Relaxed crystal structures

FeCo2Rh2 (P4/m), relaxed in r2SCAN:
{"group": "P4/m", "cell": {"a": 5.927, "c": 3.591}, "sites": [["Fe", "1a", 0, 0, 0], ["Fe", "1d", 0.5, 0.5, 0.5], ["Co", "4j", 0.4052, 0.2049, 0], ["Rh", "4k", 0.106, 0.3061, 0.5]]}

FeNi2Pt2 (Cmmm), relaxed in r2SCAN:
{"group": "Cmmm", "cell": {"a": 19.02, "b": 3.8, "c": 3.577}, "sites": [["Fe", "2a", 0, 0, 0], ["Fe", "2c", 0.5, 0, 0.5], ["Ni", "4g", 0.4038, 0, 0], ["Ni", "4g", 0.2, 0, 0], ["Pt", "4h", 0.0975, 0, 0.5], ["Pt", "4h", 0.3003, 0, 0.5]]}

FeNi2Pt2 (P4/m), relaxed in r2SCAN:
{"group": "P4/m", "cell": {"a": 5.996, "c": 3.606}, "sites": [["Fe", "1a", 0, 0, 0], ["Fe", "1d", 0.5, 0.5, 0.5], ["Ni", "4j", 0.3993, 0.2122, 0], ["Pt", "4k", 0.106, 0.3057, 0.5]]}
